Relaxed structures from a DFT study of these cases:
- bis(ethylcyclopentadienyl)ruthenium adsorbed on amorphous Si2N2O with 1.7 NH2, 3.4 OH and 3.4 NH per nm²
- the reaction O-H* + Ru(EtCp)2 → O-Ru(EtCp)* + EtCpH (Ru(EtCp)2 = bis(ethylcyclopentadienyl)ruthenium) on amorphous Si2N2O with 1.7 NH2, 3.4 OH and 3.4 NH per nm²
- the reaction N-H* + Ru(EtCp)2 → N-Ru(EtCp)* + EtCpH (Ru(EtCp)2 = bis(ethylcyclopentadienyl)ruthenium) on amorphous Si2N2O with 1.7 NH2, 3.4 OH and 3.4 NH per nm²

They can include metastable forms and reference structures, such as a clean host or a free molecule. Learned potentials proposed many of the starting structures, and made any amorphous part.

A slab (H24N38O18Si35), relaxed in r2SCAN+rVV10 with the first 43 atoms held:
115
Lattice="10.922 0 0 0.0679 10.7905 0 0 0 35" pbc="T T F"
H 0.708 9.594 6
H 10.115 7.177 6.79
N 0.896 10.101 6.853
H 7.608 5.787 6.981
H 4.85 7.588 7.139
H 3.106 3.447 7.18
H 0.412 4.178 7.15
H 6.426 8.573 7.28
H 3.903 5.499 7.486
H 7.761 3.693 7.649
O 9.733 1.228 7.785
H 4.053 0.94 7.923
N 7.094 8.241 7.956
Si 10.594 10.637 7.956
N 2.712 3.195 8.079
Si 4.576 6.609 8.206
Si 7.427 6.565 8.23
Si 10.137 7.73 8.165
N 9.49 9.339 8.226
N 7.232 0.273 8.261
Si 1.631 9.395 8.302
H 3.095 9.39 8.338
N 7.762 3.068 8.436
Si 1.142 3.917 8.402
H 6.286 0.528 8.525
Si 8.35 1.5 8.583
N 0.922 7.84 8.628
Si 3.59 1.934 8.909
Si 7.85 9.495 8.861
N 6.018 6.035 9.082
N 8.939 6.819 9.06
N 0.775 10.541 9.269
N 3.588 7.161 9.469
O 0.424 2.97 9.571
N 1.164 5.246 9.554
Si 1.85 6.815 9.665
O 4.874 2.335 9.835
O 2.588 1.441 10.069
Si 8.107 3.356 10.133
N 8.503 1.684 10.304
N 9.365 4.446 10.44
Si 9.002 6.091 10.548
Si 0.161 4.258 10.594
Si 1.458 0.439 10.61
N 7.651 9.661 10.608
Si 6.164 5.467 10.729
N 6.688 3.83 10.952
Si 3.832 7.169 11.187
Si 7.767 0.539 11.255
Si 5.568 2.57 11.286
O 10.337 6.606 11.293
N 2.102 7.252 11.348
O 2.45 10.032 11.27
N 7.523 6.311 11.392
O 4.795 5.885 11.496
N 0.432 1.037 11.891
N 6.27 1.116 11.971
O 4.391 8.363 12.141
Si 1.807 8.777 12.067
N 0.137 9.106 12.073
O 4.589 3.367 12.283
N 0.411 4.017 12.326
Si 7.958 9.209 12.312
N 8.797 10.726 12.533
Si 10.424 7.64 12.554
Si 10.464 10.608 12.681
Si 0.828 2.417 12.872
Si 8.004 6.417 13.038
N 8.825 7.919 12.971
N 2.45 2.235 13.323
Si 5.918 0.178 13.441
N 6.626 9.335 13.398
Si 3.682 3.375 13.591
Si 10.731 5.075 13.718
N 0.358 6.744 13.712
N 2.313 8.67 13.719
Si 3.989 8.971 13.655
N 4.306 10.68 13.73
N 8.973 5.158 13.765
O 3.185 4.82 14.103
O 10.916 2.132 14.279
N 6.869 6.466 14.298
O 10.707 10.454 14.312
Si 3.252 1.125 14.391
O 6.587 0.972 14.72
Si 6.453 8.113 14.699
O 6.772 3.703 14.785
Si 1.381 7.664 14.78
N 4.375 2.415 14.861
Si 7.672 5.051 14.981
N 4.781 8.222 14.958
N 0.61 4.563 15.145
Si 0.343 0.848 15.223
Si 6.028 2.369 15.357
H 4.262 7.468 15.403
N 2.034 0.632 15.492
H 0.321 3.682 15.537
Si 2.245 4.998 15.458
H 10.78 9.065 15.558
N 2.357 6.665 15.783
O 0.541 8.486 15.921
O 7.41 8.513 15.966
H 7.58 9.455 16.066
H 2.293 10.598 16.052
H 3.385 3.379 16.41
O 10.458 0.904 16.629
N 8.045 5.184 16.62
O 2.804 4.103 16.697
H 2.2 6.897 16.758
H 8.569 5.982 16.949
N 6.326 2.311 17.032
H 8.245 4.348 17.148
H 0.044 1.098 17.418
H 6.181 1.452 17.538
H 6.084 3.108 17.603

A slab (C7H32N38O18RuSi35), relaxed in r2SCAN+rVV10 with the first 43 atoms held:
131
Lattice="10.922 0 0 0.0679 10.7905 0 0 0 35" pbc="T T F"
H 0.708 9.594 6
H 10.115 7.177 6.79
N 0.896 10.101 6.853
H 7.608 5.787 6.981
H 4.85 7.588 7.139
H 3.106 3.447 7.18
H 0.412 4.178 7.15
H 6.426 8.573 7.28
H 3.903 5.499 7.486
H 7.761 3.693 7.649
O 9.733 1.228 7.785
H 4.053 0.94 7.923
N 7.094 8.241 7.956
Si 10.594 10.637 7.956
N 2.712 3.195 8.079
Si 4.576 6.609 8.206
Si 7.427 6.565 8.23
Si 10.137 7.73 8.165
N 9.49 9.339 8.226
N 7.232 0.273 8.261
Si 1.631 9.395 8.302
H 3.095 9.39 8.338
N 7.762 3.068 8.436
Si 1.142 3.917 8.402
H 6.286 0.528 8.525
Si 8.35 1.5 8.583
N 0.922 7.84 8.628
Si 3.59 1.934 8.909
Si 7.85 9.495 8.861
N 6.018 6.035 9.082
N 8.939 6.819 9.06
N 0.775 10.541 9.269
N 3.588 7.161 9.469
O 0.424 2.97 9.571
N 1.164 5.246 9.554
Si 1.85 6.815 9.665
O 4.874 2.335 9.835
O 2.588 1.441 10.069
Si 8.107 3.356 10.133
N 8.503 1.684 10.304
N 9.365 4.446 10.44
Si 9.002 6.091 10.548
Si 0.161 4.258 10.594
Si 1.458 0.439 10.609
N 7.652 9.66 10.609
Si 6.164 5.468 10.729
N 6.688 3.83 10.952
Si 3.832 7.17 11.188
Si 7.769 0.538 11.256
Si 5.569 2.569 11.286
O 10.336 6.604 11.293
N 2.102 7.251 11.348
O 2.451 10.032 11.269
N 7.523 6.31 11.394
O 4.796 5.886 11.497
N 0.431 1.038 11.885
N 6.27 1.115 11.969
O 4.388 8.364 12.145
Si 1.806 8.777 12.065
N 0.135 9.103 12.065
O 4.595 3.364 12.289
N 0.411 4.018 12.326
Si 7.96 9.21 12.313
N 8.799 10.726 12.534
Si 10.424 7.638 12.553
Si 10.468 10.608 12.679
Si 0.824 2.415 12.87
Si 8.004 6.417 13.04
N 8.825 7.918 12.973
N 2.447 2.236 13.319
Si 5.913 0.179 13.439
N 6.626 9.338 13.399
Si 3.679 3.373 13.59
Si 10.732 5.07 13.719
N 0.357 6.74 13.71
N 2.308 8.671 13.719
Si 3.983 8.974 13.659
N 4.302 10.683 13.735
N 8.973 5.156 13.767
O 3.186 4.823 14.097
O 10.901 2.137 14.267
N 6.871 6.469 14.304
O 10.73 10.449 14.3
Si 3.238 1.125 14.397
O 6.582 0.977 14.716
Si 6.451 8.118 14.698
O 6.764 3.71 14.797
Si 1.373 7.668 14.777
N 4.366 2.419 14.871
Si 7.672 5.053 14.983
N 4.779 8.224 14.96
Si 0.313 0.861 15.236
N 0.613 4.561 15.151
Si 6.023 2.37 15.357
H 4.261 7.466 15.399
N 2.016 0.656 15.492
H 0.34 3.669 15.535
Si 2.248 5.005 15.45
H 10.793 9.092 15.53
N 2.352 6.671 15.782
O 0.515 8.478 15.912
O 7.403 8.531 15.969
H 7.63 9.465 16.013
H 2.281 10.688 16.135
H 3.407 3.397 16.37
O 10.431 0.925 16.62
N 8.057 5.19 16.625
O 2.834 4.119 16.688
H 2.203 6.907 16.756
H 8.594 5.992 16.922
N 6.331 2.302 17.032
H 8.325 4.354 17.124
H 6.195 1.442 17.539
H 6.13 3.105 17.608
H 1.656 9.523 17.939
H 2.675 1.839 18.335
H 3.243 10.251 18.263
Ru 10.821 1.49 18.413
H 1.155 4.013 18.699
C 2.446 9.635 18.685
H 2.871 8.648 18.879
C 1.836 1.905 19.012
C 1.021 3.071 19.208
C 1.301 0.843 19.83
C 1.894 10.242 19.97
C 10.923 2.742 20.157
H 1.093 9.609 20.363
C 0.174 1.386 20.537
H 10.125 3.393 20.479
H 2.678 10.255 20.738
H 10.451 0.824 21.196

A slab (C7H32N38O18RuSi35), relaxed in r2SCAN+rVV10 with the first 43 atoms held:
131
Lattice="10.922 0 0 0.0679 10.7905 0 0 0 35" pbc="T T F"
H 0.708 9.594 6
H 10.115 7.177 6.79
N 0.896 10.101 6.853
H 7.608 5.787 6.981
H 4.85 7.588 7.139
H 3.106 3.447 7.18
H 0.412 4.178 7.15
H 6.426 8.573 7.28
H 3.903 5.499 7.486
H 7.761 3.693 7.649
O 9.733 1.228 7.785
H 4.053 0.94 7.923
N 7.094 8.241 7.956
Si 10.594 10.637 7.956
N 2.712 3.195 8.079
Si 4.576 6.609 8.206
Si 7.427 6.565 8.23
Si 10.137 7.73 8.165
N 9.49 9.339 8.226
N 7.232 0.273 8.261
Si 1.631 9.395 8.302
H 3.095 9.39 8.338
N 7.762 3.068 8.436
Si 1.142 3.917 8.402
H 6.286 0.528 8.525
Si 8.35 1.5 8.583
N 0.922 7.84 8.628
Si 3.59 1.934 8.909
Si 7.85 9.495 8.861
N 6.018 6.035 9.082
N 8.939 6.819 9.06
N 0.775 10.541 9.269
N 3.588 7.161 9.469
O 0.424 2.97 9.571
N 1.164 5.246 9.554
Si 1.85 6.815 9.665
O 4.874 2.335 9.835
O 2.588 1.441 10.069
Si 8.107 3.356 10.133
N 8.503 1.684 10.304
N 9.365 4.446 10.44
Si 9.002 6.091 10.548
Si 0.161 4.258 10.594
Si 1.459 0.438 10.608
N 7.653 9.66 10.608
Si 6.163 5.466 10.729
N 6.687 3.828 10.953
Si 3.83 7.17 11.189
Si 7.768 0.538 11.257
Si 5.568 2.566 11.287
O 10.334 6.604 11.297
N 2.1 7.25 11.348
O 2.45 10.03 11.268
N 7.523 6.31 11.391
O 4.795 5.885 11.497
N 0.435 1.04 11.883
N 6.264 1.108 11.966
O 4.382 8.363 12.149
Si 1.804 8.776 12.065
N 0.133 9.104 12.063
O 4.597 3.353 12.3
N 0.418 4.021 12.324
Si 7.959 9.21 12.313
N 8.8 10.726 12.535
Si 10.422 7.64 12.555
Si 10.47 10.61 12.679
Si 0.828 2.417 12.869
Si 8.004 6.417 13.035
N 8.822 7.919 12.974
N 2.447 2.234 13.341
Si 5.901 0.172 13.435
N 6.619 9.334 13.393
Si 3.687 3.364 13.606
Si 10.735 5.071 13.717
N 0.354 6.743 13.714
N 2.301 8.672 13.721
Si 3.974 8.972 13.664
N 8.974 5.157 13.764
N 4.29 10.682 13.751
O 3.197 4.818 14.104
O 10.887 2.146 14.251
N 6.86 6.462 14.29
O 10.74 10.451 14.296
Si 3.225 1.124 14.427
O 6.583 0.964 14.706
Si 6.445 8.111 14.69
O 6.782 3.694 14.776
Si 1.369 7.671 14.783
N 4.373 2.411 14.894
Si 7.666 5.052 14.969
N 4.775 8.218 14.96
Si 0.278 0.878 15.241
N 0.617 4.562 15.151
Si 6.043 2.36 15.351
H 4.259 7.458 15.396
N 1.985 0.682 15.527
H 0.346 3.667 15.53
Si 2.253 5.006 15.452
H 10.8 9.099 15.546
N 2.352 6.671 15.781
O 0.52 8.482 15.924
O 7.403 8.509 15.961
H 7.635 9.441 16.018
H 2.243 10.719 16.179
H 3.417 3.4 16.379
O 10.31 0.959 16.564
N 8.02 5.205 16.619
O 2.841 4.123 16.691
H 2.223 6.91 16.757
H 8.469 6.064 16.91
N 6.428 2.296 17.017
H 8.43 4.401 17.082
H 6.155 1.491 17.56
H 6.331 3.143 17.559
Ru 9.964 2.172 18.029
H 10.636 4.934 17.952
H 1.646 3.151 18.433
H 1.169 10.647 18.479
C 10.554 4.099 18.635
H 2.46 0.912 18.869
C 0.667 3.134 18.889
C 1.716 0.236 19.296
C 9.404 3.742 19.406
H 8.456 4.26 19.414
C 0.138 2.151 19.799
H 2.314 10.189 19.752
C 9.708 2.547 20.109
C 0.845 0.948 20.328
H 0.101 0.253 20.728
H 9.027 1.988 20.735
H 1.462 1.263 21.18

A slab (H24N38O18Si35), relaxed in r2SCAN+rVV10 with the first 43 atoms held:
115
Lattice="10.922 0 0 0.0679 10.7905 0 0 0 35" pbc="T T F"
H 0.708 9.594 6
H 10.115 7.177 6.79
N 0.896 10.101 6.853
H 7.609 5.787 6.981
H 4.85 7.588 7.139
H 3.106 3.447 7.18
H 0.412 4.178 7.151
H 6.426 8.573 7.28
H 3.903 5.499 7.486
H 7.761 3.693 7.649
O 9.733 1.228 7.785
H 4.053 0.94 7.923
N 7.094 8.241 7.956
Si 10.594 10.637 7.956
N 2.712 3.195 8.079
Si 4.576 6.609 8.206
Si 7.427 6.565 8.23
Si 10.137 7.73 8.165
N 9.49 9.339 8.226
N 7.232 0.273 8.261
Si 1.631 9.395 8.302
H 3.095 9.39 8.338
N 7.762 3.069 8.436
Si 1.142 3.917 8.402
H 6.286 0.528 8.525
Si 8.35 1.501 8.583
N 0.922 7.84 8.628
Si 3.59 1.934 8.909
Si 7.85 9.495 8.861
N 6.018 6.035 9.082
N 8.939 6.819 9.06
N 0.775 10.541 9.269
N 3.588 7.161 9.469
O 0.424 2.97 9.571
N 1.164 5.246 9.554
Si 1.85 6.815 9.665
O 4.874 2.335 9.835
O 2.588 1.441 10.069
Si 8.107 3.356 10.133
N 8.503 1.684 10.305
N 9.365 4.446 10.44
Si 9.002 6.091 10.548
Si 0.161 4.258 10.594
Si 1.458 0.439 10.609
N 7.653 9.66 10.61
Si 6.163 5.466 10.73
N 6.687 3.828 10.953
Si 3.831 7.171 11.188
Si 7.767 0.538 11.257
Si 5.567 2.568 11.288
O 10.335 6.609 11.291
N 2.101 7.253 11.347
O 2.45 10.032 11.268
N 7.523 6.309 11.393
O 4.795 5.887 11.497
N 0.434 1.039 11.89
N 6.268 1.112 11.972
O 4.387 8.366 12.143
Si 1.805 8.778 12.067
N 0.135 9.108 12.078
O 4.592 3.362 12.292
N 0.419 4.021 12.322
Si 7.959 9.207 12.315
N 8.797 10.726 12.537
Si 10.424 7.639 12.555
Si 10.465 10.613 12.684
Si 0.832 2.422 12.867
Si 8.009 6.411 13.036
N 8.824 7.916 12.974
N 2.45 2.235 13.333
Si 5.913 0.172 13.441
N 6.624 9.33 13.4
Si 3.686 3.372 13.602
Si 10.742 5.072 13.719
N 0.363 6.741 13.708
N 2.307 8.674 13.719
Si 3.981 8.971 13.658
N 4.301 10.68 13.741
N 8.982 5.154 13.766
O 3.199 4.821 14.111
O 10.899 2.147 14.26
N 6.869 6.456 14.294
O 10.71 10.471 14.316
Si 3.244 1.125 14.408
O 6.591 0.962 14.72
Si 6.443 8.099 14.693
O 6.812 3.685 14.8
Si 1.376 7.668 14.781
N 4.383 2.41 14.871
Si 7.683 5.053 14.984
N 4.776 8.217 14.955
N 0.627 4.562 15.144
Si 0.332 0.88 15.228
Si 6.037 2.363 15.359
H 4.25 7.472 15.408
N 2.016 0.664 15.51
Si 2.259 5.009 15.466
H 10.787 9.086 15.526
H 0.34 3.693 15.563
N 2.358 6.678 15.783
O 0.518 8.485 15.907
O 7.397 8.479 15.973
H 7.457 9.42 16.162
H 2.276 10.705 16.166
H 3.375 3.39 16.457
N 8.045 5.233 16.625
H 9.553 1.049 16.655
O 10.513 0.997 16.663
O 2.826 4.145 16.718
H 2.206 6.91 16.759
H 8.467 6.101 16.922
N 6.371 2.297 17.032
H 8.414 4.45 17.145
H 6.015 1.527 17.578
H 6.289 3.157 17.557

A slab (C7H32N38O18RuSi35), relaxed in r2SCAN+rVV10 with the first 43 atoms held:
131
Lattice="10.922 0 0 0.0679 10.7905 0 0 0 35" pbc="T T F"
H 0.708 9.594 6
H 10.115 7.177 6.79
N 0.896 10.101 6.853
H 7.609 5.787 6.981
H 4.85 7.588 7.139
H 3.106 3.447 7.18
H 0.412 4.178 7.151
H 6.426 8.573 7.28
H 3.903 5.499 7.486
H 7.761 3.693 7.649
O 9.733 1.228 7.785
H 4.053 0.94 7.923
N 7.094 8.241 7.956
Si 10.594 10.637 7.956
N 2.712 3.195 8.079
Si 4.576 6.609 8.206
Si 7.427 6.565 8.23
Si 10.137 7.73 8.165
N 9.49 9.339 8.226
N 7.232 0.273 8.261
Si 1.631 9.395 8.302
H 3.095 9.39 8.338
N 7.762 3.069 8.436
Si 1.142 3.917 8.402
H 6.286 0.528 8.525
Si 8.35 1.501 8.583
N 0.922 7.84 8.628
Si 3.59 1.934 8.909
Si 7.85 9.495 8.861
N 6.018 6.035 9.082
N 8.939 6.819 9.06
N 0.775 10.541 9.269
N 3.588 7.161 9.469
O 0.424 2.97 9.571
N 1.164 5.246 9.554
Si 1.85 6.815 9.665
O 4.874 2.335 9.835
O 2.588 1.441 10.069
Si 8.107 3.356 10.133
N 8.503 1.684 10.305
N 9.365 4.446 10.44
Si 9.002 6.091 10.548
Si 0.161 4.258 10.594
Si 1.46 0.437 10.609
N 7.655 9.658 10.606
Si 6.164 5.466 10.73
N 6.687 3.828 10.952
Si 3.831 7.168 11.188
Si 7.767 0.536 11.253
Si 5.568 2.567 11.287
O 10.337 6.607 11.292
N 2.101 7.251 11.348
O 2.451 10.03 11.27
N 7.522 6.308 11.395
O 4.793 5.881 11.496
N 0.435 1.036 11.89
N 6.264 1.108 11.957
O 4.388 8.361 12.144
Si 1.809 8.776 12.07
N 0.139 9.105 12.081
O 4.598 3.353 12.304
N 0.425 4.017 12.322
Si 7.959 9.206 12.308
N 8.798 10.724 12.532
Si 10.424 7.638 12.556
Si 10.465 10.61 12.685
Si 0.836 2.415 12.868
Si 8.004 6.41 13.043
N 8.824 7.915 12.971
N 2.452 2.226 13.338
Si 5.912 0.18 13.431
N 6.619 9.336 13.383
Si 3.689 3.361 13.612
N 8.986 5.147 13.748
Si 10.741 5.071 13.707
N 0.364 6.739 13.708
N 2.315 8.667 13.722
Si 3.99 8.967 13.661
N 4.304 10.675 13.748
O 3.184 4.809 14.112
O 10.903 2.144 14.263
N 6.89 6.465 14.322
O 10.709 10.467 14.317
Si 3.244 1.117 14.418
O 6.592 0.994 14.69
Si 6.462 8.114 14.689
O 6.758 3.74 14.828
Si 1.38 7.663 14.78
N 4.373 2.404 14.892
Si 7.73 5.048 15.007
N 4.787 8.207 14.958
Si 0.329 0.875 15.231
N 0.6 4.567 15.154
Si 6.037 2.381 15.372
H 4.271 7.433 15.373
N 2.013 0.65 15.514
H 0.326 3.676 15.537
Si 2.24 4.996 15.461
H 10.784 9.069 15.544
N 2.357 6.663 15.786
O 0.528 8.476 15.915
O 7.399 8.61 15.94
H 7.528 9.565 15.958
H 2.269 10.681 16.16
H 3.368 3.372 16.431
N 8.301 5.153 16.59
O 10.511 0.996 16.666
H 9.562 1.155 16.664
O 2.806 4.117 16.706
H 9.303 5.348 16.675
H 2.195 6.898 16.76
N 6.374 2.302 17.03
H 6.69 3.133 17.517
H 4.651 5.43 17.464
H 5.986 1.609 17.647
H 5.69 7.931 17.745
Ru 7.375 5.723 18.216
C 5.298 5.778 18.256
C 5.815 7.108 18.433
H 8.452 8.824 18.418
H 6.979 9.76 18.634
C 7.82 9.307 19.164
C 5.762 4.988 19.37
H 5.544 3.945 19.54
C 6.587 7.139 19.642
H 8.39 10.108 19.636
C 6.534 5.835 20.216
C 7.337 8.304 20.205
H 8.189 7.921 20.776
H 6.691 8.811 20.933
H 7.066 5.525 21.104

A slab (C7H32N38O18RuSi35), relaxed in r2SCAN+rVV10 with the first 43 atoms held:
131
Lattice="10.922 0 0 0.0679 10.7905 0 0 0 35" pbc="T T F"
H 0.708 9.594 6
H 10.115 7.177 6.79
N 0.896 10.101 6.853
H 7.608 5.787 6.981
H 4.85 7.588 7.139
H 3.106 3.447 7.18
H 0.412 4.178 7.15
H 6.426 8.573 7.28
H 3.903 5.499 7.486
H 7.761 3.693 7.649
O 9.733 1.228 7.785
H 4.053 0.94 7.923
N 7.094 8.241 7.956
Si 10.594 10.637 7.956
N 2.712 3.195 8.079
Si 4.576 6.609 8.206
Si 7.427 6.565 8.23
Si 10.137 7.73 8.165
N 9.49 9.339 8.226
N 7.232 0.273 8.261
Si 1.631 9.395 8.302
H 3.095 9.39 8.338
N 7.762 3.068 8.437
Si 1.142 3.917 8.402
H 6.286 0.528 8.525
Si 8.35 1.5 8.583
N 0.922 7.84 8.628
Si 3.59 1.934 8.909
Si 7.85 9.495 8.861
N 6.018 6.035 9.082
N 8.939 6.819 9.06
N 0.775 10.541 9.269
N 3.588 7.161 9.469
O 0.424 2.97 9.571
N 1.164 5.246 9.554
Si 1.85 6.815 9.665
O 4.874 2.335 9.835
O 2.588 1.441 10.069
Si 8.107 3.356 10.133
N 8.503 1.684 10.305
N 9.365 4.446 10.44
Si 9.002 6.091 10.548
Si 0.161 4.258 10.594
Si 1.456 0.442 10.609
N 7.651 9.66 10.613
Si 6.163 5.466 10.728
N 6.686 3.828 10.952
Si 3.831 7.174 11.188
Si 7.765 0.539 11.26
Si 5.566 2.57 11.289
O 10.333 6.614 11.292
N 2.1 7.257 11.346
O 2.444 10.032 11.271
N 7.525 6.307 11.382
O 4.795 5.891 11.495
N 0.432 1.042 11.891
N 6.267 1.114 11.978
O 4.387 8.367 12.149
Si 1.795 8.779 12.066
N 0.125 9.11 12.085
O 4.587 3.369 12.285
N 0.415 4.029 12.322
Si 7.96 9.206 12.318
N 8.792 10.726 12.542
Si 10.416 7.638 12.561
Si 10.462 10.619 12.69
Si 0.829 2.431 12.864
Si 8.006 6.394 13.026
N 8.815 7.909 12.979
N 2.447 2.245 13.328
N 6.628 9.331 13.417
Si 5.912 0.179 13.452
Si 3.685 3.381 13.598
Si 10.732 5.076 13.731
N 0.361 6.744 13.71
N 2.298 8.681 13.717
Si 3.965 8.985 13.655
N 4.297 10.687 13.74
N 8.976 5.161 13.781
O 3.199 4.831 14.11
N 6.82 6.435 14.231
O 10.894 2.159 14.254
O 10.705 10.484 14.325
Si 3.243 1.137 14.404
Si 6.402 8.053 14.636
O 6.581 0.966 14.734
O 6.822 3.686 14.774
Si 1.372 7.67 14.781
N 4.382 2.418 14.864
Si 7.664 5.082 15.014
N 4.758 8.231 14.961
N 0.634 4.563 15.145
Si 0.331 0.901 15.226
Si 6.039 2.384 15.353
H 4.225 7.488 15.413
N 2.015 0.673 15.505
Si 2.261 5.014 15.466
H 10.809 9.111 15.512
H 0.32 3.727 15.609
N 2.36 6.685 15.785
O 0.526 8.501 15.906
O 7.373 8.34 15.972
H 2.268 10.696 16.143
H 7.337 9.238 16.315
H 3.39 3.408 16.465
N 7.985 5.391 16.625
O 10.519 1.035 16.664
H 9.56 1.101 16.662
O 2.834 4.158 16.723
H 2.193 6.912 16.759
N 6.351 2.347 17.033
H 8.269 4.578 17.163
H 6.354 3.241 17.506
H 5.899 1.653 17.609
Ru 7.493 6.989 17.764
H 9.847 9.363 17.832
C 10.143 9.441 18.878
H 0.283 9.685 18.893
H 5.126 8.01 19.049
H 7.314 9.586 19.12
H 10.503 7.341 19.203
C 6.139 7.687 19.241
C 7.294 8.518 19.286
H 9.607 10.277 19.332
H 5.898 5.47 19.545
C 6.555 6.327 19.499
C 8.443 7.686 19.504
C 9.864 8.134 19.604
C 7.973 6.327 19.682
H 8.595 5.471 19.904
H 10.125 8.233 20.666

A slab (C14H42N38O18RuSi35), relaxed in r2SCAN+rVV10 with the first 43 atoms held:
148
Lattice="10.922 0 0 0.0679 10.7905 0 0 0 35" pbc="T T F"
H 0.708 9.594 6
H 10.115 7.177 6.79
N 0.896 10.101 6.853
H 7.608 5.787 6.981
H 4.85 7.588 7.139
H 3.106 3.447 7.18
H 0.412 4.178 7.15
H 6.426 8.573 7.28
H 3.903 5.499 7.486
H 7.761 3.693 7.649
O 9.733 1.228 7.785
H 4.053 0.94 7.923
N 7.094 8.241 7.956
Si 10.594 10.637 7.956
N 2.712 3.195 8.079
Si 4.576 6.609 8.206
Si 7.427 6.565 8.23
Si 10.137 7.73 8.165
N 9.49 9.339 8.226
N 7.232 0.273 8.261
Si 1.631 9.395 8.302
H 3.095 9.39 8.338
N 7.762 3.068 8.436
Si 1.142 3.917 8.402
H 6.286 0.528 8.525
Si 8.35 1.5 8.583
N 0.922 7.84 8.628
Si 3.59 1.934 8.909
Si 7.85 9.495 8.861
N 6.018 6.035 9.082
N 8.939 6.819 9.06
N 0.775 10.541 9.269
N 3.588 7.161 9.469
O 0.424 2.97 9.571
N 1.164 5.246 9.554
Si 1.85 6.815 9.665
O 4.874 2.335 9.835
O 2.588 1.441 10.069
Si 8.107 3.356 10.133
N 8.503 1.684 10.304
N 9.365 4.446 10.44
Si 9.002 6.091 10.548
Si 0.161 4.258 10.594
Si 1.46 0.437 10.607
N 7.655 9.659 10.613
Si 6.162 5.468 10.73
N 6.686 3.829 10.955
Si 3.833 7.177 11.189
Si 7.765 0.538 11.259
Si 5.566 2.565 11.291
O 10.335 6.613 11.289
N 2.103 7.258 11.348
O 2.45 10.036 11.277
N 7.522 6.315 11.39
O 4.797 5.892 11.5
N 0.425 1.038 11.875
N 6.266 1.11 11.975
O 4.387 8.372 12.147
Si 1.813 8.78 12.078
N 0.141 9.108 12.091
O 4.59 3.361 12.296
N 0.432 4.018 12.312
Si 7.957 9.211 12.324
N 8.798 10.728 12.539
Si 10.427 7.637 12.555
Si 10.466 10.616 12.682
Si 0.832 2.413 12.85
Si 8.004 6.414 13.033
N 8.828 7.917 12.982
N 2.446 2.209 13.315
N 6.631 9.337 13.419
Si 5.923 0.186 13.468
Si 3.668 3.361 13.595
N 8.987 5.141 13.721
Si 10.746 5.062 13.691
N 0.37 6.728 13.697
N 2.315 8.671 13.732
Si 3.992 8.97 13.67
N 4.308 10.681 13.777
O 3.152 4.801 14.1
O 10.882 2.162 14.234
N 6.91 6.456 14.324
O 10.73 10.491 14.316
Si 3.236 1.126 14.429
O 6.595 1.031 14.71
Si 6.461 8.102 14.722
Si 1.373 7.655 14.781
N 4.352 2.422 14.883
O 6.715 3.767 14.894
Si 7.75 5.025 14.978
N 4.792 8.203 14.955
N 0.58 4.566 15.149
Si 0.319 0.919 15.229
Si 5.997 2.386 15.397
H 4.276 7.467 15.43
H 10.883 9.186 15.424
N 1.996 0.728 15.545
H 0.294 3.684 15.543
Si 2.22 4.989 15.461
N 2.333 6.651 15.781
O 0.464 8.479 15.863
O 7.298 8.568 16.05
H 8.206 8.259 16.111
H 2.218 0.149 16.349
H 3.323 3.349 16.432
N 8.445 5.096 16.511
H 9.507 1.022 16.629
O 10.469 1.041 16.645
H 9.419 5.344 16.607
O 2.77 4.1 16.703
H 2.375 6.922 16.759
H 3.014 9.016 16.856
H 4.897 5.767 17.005
N 6.271 2.274 17.077
H 5.52 9.913 17.24
H 8.105 4.545 17.282
H 6.016 1.41 17.537
H 5.984 3.055 17.654
C 3.448 9.275 17.809
C 4.774 9.775 18.009
C 5.066 5.974 18.052
H 7.117 6.85 18.065
H 1.03 8.13 18.49
C 6.251 6.533 18.622
H 0.494 10.583 18.587
H 3.163 5.278 19.002
Ru 4.577 7.866 19.032
C 4.14 5.722 19.113
C 2.8 9.146 19.081
C 1.381 8.742 19.325
C 4.947 9.974 19.415
C 0.466 9.958 19.479
H 10.353 9.649 19.638
H 8.792 7.387 19.73
H 7.773 8.812 19.915
H 5.838 10.344 19.901
C 6.07 6.632 20.039
C 3.738 9.587 20.07
H 1.331 8.12 20.224
C 4.759 6.131 20.333
H 0.774 10.571 20.33
C 8.191 7.953 20.444
C 7.082 7.094 21.04
H 3.555 9.618 21.135
H 8.861 8.319 21.223
H 4.321 6.07 21.318
H 7.53 6.213 21.518
H 6.569 7.64 21.836
